Relaxed crystal structures

Li4WO5 (P-1), relaxed in PBE:
{"group": "P-1", "cell": {"a": 5.115, "b": 7.828, "c": 5.18, "alpha": 77.23, "beta": 78.3, "gamma": 108.36}, "sites": [["W", "2i", 0.1093, 0.217, 0.0036], ["Li", "2i", 0.306, 0.6117, 0.007], ["Li", "2i", 0.1257, 0.6994, 0.4944], ["Li", "2i", 0.3205, 0.1, 0.5015], ["Li", "1d", 0.5, 0, 0], ["Li", "1h", 0.5, 0.5, 0.5], ["O", "2i", 0.0889, 0.9579, 0.2144], ["O", "2i", 0.093, 0.4256, 0.7598], ["O", "2i", 0.2838, 0.3341, 0.2301], ["O", "2i", 0.2707, 0.845, 0.7633], ["O", "2i", 0.4713, 0.2493, 0.7611]]}

Li3ReO5 (P-1), relaxed in PBE:
{"group": "P-1", "cell": {"a": 5.147, "b": 7.723, "c": 5.276, "alpha": 74.3, "beta": 80.78, "gamma": 107.59}, "sites": [["Re", "2i", 0.1304, 0.2128, 0.0354], ["Li", "2i", 0.2856, 0.6111, 0.0043], ["Li", "2i", 0.1634, 0.7325, 0.4617], ["Li", "1d", 0.5, 0, 0], ["Li", "1h", 0.5, 0.5, 0.5], ["O", "2i", 0.1037, 0.9582, 0.1961], ["O", "2i", 0.1039, 0.4181, 0.7661], ["O", "2i", 0.3016, 0.3393, 0.2333], ["O", "2i", 0.2266, 0.8349, 0.7764], ["O", "2i", 0.4737, 0.2529, 0.7907]]}
